Relaxed structures: P-62m TaN(11-20) on Pm-3m BaSnO3(100)

2 cells of TaN(11-20) on 3 of BaSnO3(100), with [0001] along [011]; the film is strained by +0.4% and −2.8% in the plane and +1.4% along its normal. The learned potential PET-MAD placed the film on the substrate, for up to three pairs of terminations. DFT then relaxed up to 6 Å on each side of the interface, with the rest of the substrate held and the rest of the film rigid, and the same atoms of each slab alone.

The interface (15 Ba, 30 N, 45 O, 15 Sn and 30 Ta atoms), relaxed in r2SCAN+rVV10:
135
Lattice="4.1233 4.1233 0 -8.2465 4.1233 0 0 0 46.08" pbc="T T F"
O -2.065 2.06 6.87
O 2.059 2.06 6.87
O -2.065 6.183 6.87
Ba -8.245 4.122 6.994
Ba -4.122 4.122 6.994
Ba 0.001 4.122 6.994
Sn -2.063 2.059 8.909
O 0 2.06 8.931
Sn 2.06 2.059 8.909
O -6.184 4.122 8.931
O -2.061 4.122 8.931
O 2.062 4.122 8.931
O -4.123 6.183 8.931
Sn -2.063 6.183 8.909
O 0 6.183 8.931
O -2.063 2.062 10.98
O 2.061 2.062 10.98
Ba -4.126 4.12 11.009
Ba -0.002 4.12 11.009
Ba 4.121 4.12 11.009
O -2.063 6.185 10.98
O -4.123 2.062 13.043
Sn -2.062 2.062 13.043
O 0 2.062 13.043
Sn 2.062 2.062 13.043
O -6.185 4.123 13.043
O -2.062 4.123 13.043
O 2.062 4.123 13.043
O -4.123 6.185 13.043
Sn -2.062 6.185 13.043
Ba 0 0 15.105
O -2.062 2.062 15.105
O 2.062 2.062 15.105
Ba -4.123 4.123 15.105
Ba 0 4.123 15.105
O -2.062 6.185 15.105
O -4.123 2.062 17.167
Sn -2.062 2.062 17.167
O 0 2.062 17.167
Sn 2.062 2.062 17.167
O -6.185 4.123 17.167
O -2.062 4.123 17.167
O 2.062 4.123 17.167
O -4.123 6.185 17.167
Sn -2.062 6.185 17.167
Ba 0 0 19.228
O -2.062 2.062 19.228
O 2.062 2.062 19.228
Ba -4.123 4.123 19.228
Ba 0 4.123 19.228
O -2.062 6.185 19.228
O 2.048 4.12 21.215
O -4.126 6.18 21.223
Sn -2.057 2.047 21.282
O 0.017 2.044 21.311
O -4.133 2.082 21.326
Sn 2.074 2.075 21.286
O -6.195 4.14 21.323
O -2.039 4.11 21.316
Sn -2.073 6.188 21.283
O -2.009 1.89 23.324
O -2.236 6.208 23.323
O 2.191 2.212 23.388
Ba -8.224 4.142 23.375
Ba -4.128 4.124 23.358
Ba -0.005 4.105 23.357
O 0.031 6.143 25.139
O -2.095 4.146 25.155
O -0.004 2.021 25.326
Sn -2.067 2.117 25.337
O -6.206 4.116 25.263
Sn -1.99 6.179 25.331
Sn -6.224 6.143 25.421
O 2.099 4.079 25.848
O -4.159 6.22 25.846
N -1.955 1.978 27.422
N -2.136 6.303 27.413
N 0.035 3.933 27.468
N -4.32 4.151 27.461
N -6.241 6.124 27.654
N -8.236 4.129 27.818
Ta 1.984 4.149 28.015
Ta -4.092 6.106 27.983
Ta -0.048 2.054 28.281
Ta -6.192 4.077 28.302
Ta -3.148 3.097 28.481
Ta -1.03 5.1 28.478
N -1.232 1.182 29.913
N 0.871 3.231 29.911
N -5.009 4.98 29.917
N -2.936 7.005 29.916
N -3.118 3.071 30.502
N -1.045 5.119 30.499
Ta -5.191 3.074 30.992
Ta -1.034 3.053 30.991
Ta 1.048 5.101 30.965
Ta -3.143 5.158 30.964
Ta -6.213 6.147 30.997
Ta -4.128 8.235 30.979
N -1.906 1.877 32.556
N 0.156 3.938 32.556
N -4.315 4.256 32.556
N -2.253 6.318 32.556
N -6.203 6.158 33.048
N -4.141 8.22 33.048
Ta -0.024 2.042 33.607
Ta -3.109 3.068 33.641
Ta -6.196 4.09 33.606
Ta 2.038 4.104 33.607
Ta -1.048 5.129 33.641
Ta -4.134 6.152 33.606
N -1.185 1.14 35.232
N 0.876 3.202 35.232
N -5.038 4.995 35.234
N -2.976 7.056 35.234
N -3.112 3.068 35.639
N -1.051 5.129 35.639
Ta -5.175 3.069 36.196
Ta -1.048 3.066 36.193
Ta -3.113 5.131 36.196
Ta 1.013 5.127 36.193
Ta -6.205 6.162 36.393
Ta -4.143 8.224 36.393
N -2.012 1.967 37.79
N 0.05 4.029 37.79
N -4.21 4.164 37.799
N -2.149 6.225 37.799
Ta -0.054 2.07 38.721
Ta -6.169 4.063 38.721
Ta 2.008 4.131 38.721
Ta -4.107 6.125 38.721
N -6.199 6.157 38.724
N -4.138 8.218 38.724
Ta -3.106 3.063 39.045
Ta -1.045 5.124 39.045

The strained slab of P-62m TaN(11-20) alone (30 N and 30 Ta atoms), relaxed in r2SCAN+rVV10:
60
Lattice="4.1233 4.1233 0 -8.2465 4.1233 0 0 0 25.6" pbc="T T F"
N -1.812 1.707 7.007
N 0.25 3.768 7.007
N -4.199 4.09 7.005
N -2.137 6.152 7.005
N -6.098 5.991 7.396
N -4.036 8.052 7.396
Ta 0.058 1.899 7.861
Ta -3.005 2.899 7.946
Ta -6.068 3.897 7.86
Ta 2.12 3.961 7.861
Ta -0.944 4.96 7.946
Ta -4.007 5.959 7.861
N -1.118 1.014 9.538
N 0.944 3.075 9.538
N -4.892 4.782 9.537
N -2.83 6.843 9.537
N -3.005 2.897 10.007
N -0.943 4.959 10.007
Ta -5.078 2.903 10.564
Ta -0.932 2.892 10.564
Ta -3.016 4.965 10.564
Ta 1.13 4.954 10.564
Ta -6.097 5.99 10.585
Ta -4.036 8.051 10.585
N -1.801 1.708 12.144
N 0.261 3.77 12.144
N -4.21 4.088 12.144
N -2.148 6.149 12.144
N -6.098 5.989 12.636
N -4.036 8.051 12.636
Ta 0.081 1.873 13.194
Ta -3.004 2.899 13.228
Ta -6.091 3.922 13.193
Ta 2.143 3.935 13.194
Ta -0.943 4.961 13.228
Ta -4.03 5.983 13.193
N -1.081 0.971 14.82
N 0.981 3.033 14.82
N -4.933 4.826 14.821
N -2.872 6.888 14.821
N -3.007 2.899 15.226
N -0.946 4.961 15.226
Ta -5.07 2.901 15.784
Ta -0.943 2.897 15.781
Ta -3.008 4.962 15.784
Ta 1.118 4.959 15.781
Ta -6.1 5.993 15.981
Ta -4.039 8.055 15.981
N -1.907 1.799 17.378
N 0.155 3.86 17.378
N -4.105 3.995 17.387
N -2.044 6.057 17.387
Ta 0.051 1.901 18.309
Ta -6.064 3.895 18.309
Ta 2.113 3.963 18.309
N -6.095 5.988 18.311
Ta -4.003 5.956 18.309
N -4.033 8.05 18.311
Ta -3.001 2.894 18.633
Ta -0.94 4.956 18.633

The interface (15 Ba, 30 N, 45 O, 15 Sn and 30 Ta atoms), relaxed in r2SCAN+rVV10:
135
Lattice="4.1233 4.1233 0 -8.2465 4.1233 0 0 0 46.08" pbc="T T F"
Sn -2.063 2.06 6.773
O -0.001 2.059 6.754
Sn 2.06 2.06 6.773
O -6.182 4.122 6.754
O -2.059 4.122 6.754
O 2.064 4.122 6.754
O -4.124 6.182 6.754
Sn -2.063 6.184 6.773
O -0.001 6.182 6.754
Ba -4.125 4.12 8.745
Ba -0.002 4.12 8.745
Ba -4.125 8.243 8.745
O -2.062 2.061 8.799
O 2.062 2.061 8.799
O -2.062 6.184 8.799
O -4.123 2.061 10.855
Sn -2.061 2.06 10.861
O 0.001 2.061 10.855
O -6.183 4.122 10.856
O -2.059 4.122 10.856
O 2.064 4.122 10.856
Sn -6.184 6.183 10.861
O -4.122 6.184 10.855
Sn -2.061 6.183 10.861
Ba 0 0 12.915
O -2.062 2.062 12.915
O 2.062 2.062 12.915
Ba -4.123 4.123 12.915
Ba 0 4.123 12.915
O -2.062 6.185 12.915
O -4.123 2.062 14.977
Sn -2.062 2.062 14.977
O 0 2.062 14.977
Sn 2.062 2.062 14.977
O -6.185 4.123 14.977
O -2.062 4.123 14.977
O 2.062 4.123 14.977
O -4.123 6.185 14.977
Sn -2.062 6.185 14.977
Ba 0 0 17.039
O -2.062 2.062 17.039
O 2.062 2.062 17.039
Ba -4.123 4.123 17.039
Ba 0 4.123 17.039
O -2.062 6.185 17.039
O -4.123 2.062 19.1
Sn -2.062 2.062 19.1
O 0 2.062 19.1
Sn 2.062 2.062 19.1
O -6.185 4.123 19.1
O -2.062 4.123 19.1
O 2.062 4.123 19.1
O -4.123 6.185 19.1
Sn -2.062 6.185 19.1
Ba -4.121 4.122 21.145
Ba -0.002 4.127 21.145
Ba 0 0.001 21.151
O -2.059 2.06 21.154
O 2.062 2.063 21.158
O -2.065 6.189 21.154
O -4.123 2.065 23.177
Sn -2.066 2.069 23.232
O -0.006 2.063 23.206
Sn 2.061 2.064 23.221
O -6.187 4.12 23.207
O -2.062 4.126 23.18
O 2.063 4.132 23.207
O -4.118 6.19 23.207
Sn -2.057 6.183 23.232
Ba 0.001 0.001 25.197
O 2.06 2.067 25.236
Ba -4.139 4.141 25.165
Ba 0.016 4.109 25.164
O -2.102 2.104 25.272
O -2.022 6.155 25.273
N -0.142 2.261 27.711
N -6.017 4.012 27.707
N 1.881 4.284 27.711
N -3.994 6.037 27.708
N -4.129 2.088 28.088
N -2.069 4.148 28.088
Ta -2.033 2.051 28.513
Ta -2.104 6.247 28.511
Ta 0.02 4.122 28.637
Ta -4.157 4.178 28.634
Ta 1.034 1.065 28.682
Ta 3.078 3.109 28.683
N -0.872 2.931 30.244
N -5.348 3.29 30.242
N 1.209 5.012 30.244
N -3.268 5.371 30.242
N 1.021 1.056 30.732
N 3.087 3.122 30.733
Ta -1.052 1.067 31.271
Ta -4.132 2.089 31.29
Ta 1.012 3.125 31.278
Ta -2.07 4.151 31.29
Ta -5.15 5.176 31.278
Ta -3.086 7.235 31.271
N -0.181 2.248 32.854
N -6.019 3.992 32.853
N 1.881 4.309 32.854
N -3.957 6.053 32.853
N -4.13 2.088 33.346
N -2.069 4.15 33.346
Ta 1.024 1.059 33.938
Ta -2.062 2.082 33.903
Ta 3.086 3.121 33.938
Ta -0.001 4.144 33.903
Ta -4.137 4.157 33.904
Ta -2.075 6.219 33.904
N -0.904 2.986 35.531
N -5.298 3.255 35.53
N 1.157 5.048 35.531
N -3.236 5.317 35.53
N 1.021 1.059 35.936
N 3.083 3.121 35.936
Ta -1.041 1.061 36.493
Ta 1.021 3.123 36.493
Ta -5.161 5.181 36.491
Ta -3.099 7.242 36.491
Ta -4.133 2.092 36.691
Ta -2.071 4.154 36.691
N -0.077 2.155 38.097
N -6.125 4.082 38.088
N 1.985 4.217 38.097
N -4.063 6.144 38.088
N -4.127 2.087 39.021
Ta -2.035 2.055 39.019
N -2.066 4.148 39.021
Ta 0.026 4.117 39.019
Ta -4.166 4.185 39.019
Ta -2.105 6.246 39.019
Ta 1.028 1.055 39.343
Ta 3.089 3.116 39.343
